Relaxed crystal structures

PuHgBi2 (P4/mmm), relaxed in r2SCAN:
{"group": "P4/mmm", "cell": {"a": 4.924, "c": 4.598}, "sites": [["Pu", "1a", 0, 0, 0], ["Hg", "1c", 0.5, 0.5, 0], ["Bi", "2e", 0, 0.5, 0.5]]}

PuHgBi2 (P4/nmm), relaxed in r2SCAN:
{"group": "P4/nmm", "origin": 2, "cell": {"a": 4.685, "c": 10.346}, "sites": [["Pu", "2c", 0.25, 0.25, 0.2546], ["Hg", "2b", 0.75, 0.25, 0.5], ["Bi", "2a", 0.75, 0.25, 0], ["Bi", "2c", 0.25, 0.25, 0.7185]]}
